Relaxed point defects in DyCoCd (Cmcm)

Each is one defect in a periodic cell, named by the atoms that it adds and removes. Nearby atoms may have rearranged, and its site needn't be the most stable one. Unless it was free, the lattice is the bulk crystal's, which may come from another functional.

One Dy vacancy (Cd16Co16Dy15, net moment 1.5 μB), relaxed in r2SCAN:
47
Lattice="-5.8355 8.3855 0 -7.7806 0.0001 7.5675 15.5612 -0.0001 0" pbc="T T T"
Co 0.014 1.016 0.893
Dy 3.896 1.591 0.929
Dy 7.778 1.585 0.938
Cd -0.071 5.093 0.865
Co 7.777 7.774 0.946
Co -0.019 7.869 0.944
Dy 11.682 1.558 0.961
Cd 3.875 4.949 0.951
Cd -3.885 4.966 1.015
Cd 7.745 4.978 0.954
Co 3.883 7.826 0.956
Co -4.029 7.96 1.157
Cd 1.625 3.279 2.458
Cd -1.693 3.299 2.623
Co -1.864 0.572 2.814
Co 5.79 0.602 2.849
Cd 9.689 3.43 2.846
Dy 1.925 6.802 2.845
Co 9.694 0.588 2.854
Cd 5.824 3.441 2.85
Dy -5.873 6.778 2.882
Dy -1.963 6.811 2.856
Dy 5.833 6.83 2.854
Dy 0.084 1.516 4.648
Dy -3.877 1.61 4.715
Dy 3.867 1.581 4.732
Cd -3.892 4.937 4.715
Cd 0.013 4.942 4.715
Co -3.88 7.744 4.736
Co -7.795 7.837 4.724
Co -0.017 7.823 4.733
Dy 7.753 1.592 4.762
Cd -7.853 4.985 4.819
Cd 3.889 4.967 4.772
Co 3.866 7.863 4.773
Co -1.938 0.607 6.605
Co 1.957 0.589 6.604
Co 5.845 0.575 6.64
Cd -1.901 3.418 6.579
Cd 1.949 3.443 6.625
Dy -5.824 6.823 6.6
Dy -1.957 6.815 6.604
Co -5.924 0.62 6.694
Dy 1.941 6.833 6.681
Dy -9.816 6.902 6.684
Cd 5.958 3.338 6.795
Cd -6.016 3.368 6.805

One Co vacancy (Cd16Co15Dy16, net moment 1.2 μB), relaxed in r2SCAN:
47
Lattice="-5.8355 8.3855 0 -7.7806 0.0001 7.5675 15.5612 -0.0001 0" pbc="T T T"
Dy 0.01 1.532 0.946
Dy 3.907 1.585 0.946
Dy 7.769 1.588 0.946
Dy 11.67 1.561 0.946
Cd 0.006 4.881 0.946
Cd -3.872 4.96 0.946
Cd 3.832 4.974 0.946
Cd 7.788 4.959 0.946
Co -3.839 7.785 0.946
Co 3.83 7.792 0.946
Co 7.786 7.792 0.946
Co -1.951 0.545 2.841
Co 1.962 0.549 2.835
Co 5.831 0.609 2.831
Co 9.705 0.557 2.832
Cd -1.951 3.402 2.848
Cd 5.833 3.421 2.816
Cd 9.748 3.401 2.843
Dy -5.826 6.793 2.844
Dy -1.91 6.815 2.83
Dy 1.888 6.821 2.831
Dy 5.813 6.796 2.834
Cd 1.949 3.399 2.859
Dy 3.912 1.553 4.702
Dy 7.764 1.556 4.705
Cd -7.795 4.943 4.727
Cd -0.014 4.943 4.732
Cd -3.897 4.966 4.734
Cd 3.883 4.966 4.725
Co -7.783 7.783 4.747
Co -3.889 7.791 4.733
Co -0.003 7.783 4.712
Co 3.891 7.791 4.727
Dy -3.868 1.553 4.757
Dy -0.017 1.556 4.755
Co -5.818 0.549 6.624
Co 5.829 0.545 6.618
Co -1.949 0.609 6.628
Co 1.925 0.557 6.628
Cd -5.831 3.399 6.6
Cd -1.948 3.421 6.644
Cd 1.968 3.401 6.616
Cd 5.829 3.402 6.611
Dy -9.69 6.815 6.63
Dy -5.892 6.822 6.628
Dy -1.967 6.796 6.626
Dy 1.954 6.793 6.616

One Cd vacancy (Cd15Co16Dy16, net moment 0.3 μB), relaxed in r2SCAN:
47
Lattice="-5.8355 8.3855 0 -7.7806 0.0001 7.5675 15.5612 -0.0001 0" pbc="T T T"
Dy 0.01 1.601 0.946
Dy 3.871 1.61 0.946
Dy 7.794 1.601 0.946
Dy 11.693 1.582 0.946
Cd -3.847 4.948 0.946
Cd 3.839 4.96 0.946
Cd 7.772 4.966 0.946
Co -3.873 7.801 0.946
Co 3.88 7.812 0.946
Co 7.795 7.81 0.946
Co -0.007 7.962 0.946
Co -1.931 0.57 2.838
Co 1.944 0.566 2.837
Co 9.717 0.572 2.839
Cd -1.921 3.433 2.843
Cd 1.931 3.437 2.844
Cd 5.83 3.431 2.845
Cd 9.752 3.422 2.836
Dy -5.832 6.797 2.835
Dy -1.938 6.808 2.833
Dy 1.926 6.809 2.828
Dy 5.827 6.806 2.835
Co 5.834 0.611 2.869
Dy -3.889 1.561 4.727
Dy 0.011 1.591 4.723
Dy 3.891 1.561 4.732
Dy 7.792 1.591 4.736
Cd -3.898 4.966 4.735
Cd -0.008 4.95 4.706
Cd 3.883 4.966 4.724
Co -7.777 7.799 4.727
Co -3.891 7.799 4.73
Co 0.004 7.799 4.732
Co 3.89 7.799 4.729
Cd -7.788 4.95 4.753
Co -5.837 0.566 6.622
Co -1.947 0.611 6.59
Co 1.937 0.572 6.621
Co 5.85 0.57 6.621
Cd -5.85 3.437 6.616
Cd -1.951 3.431 6.614
Cd 1.971 3.422 6.623
Cd 5.86 3.432 6.617
Dy -9.718 6.808 6.626
Dy -5.855 6.81 6.631
Dy -1.954 6.806 6.624
Dy 1.949 6.797 6.624
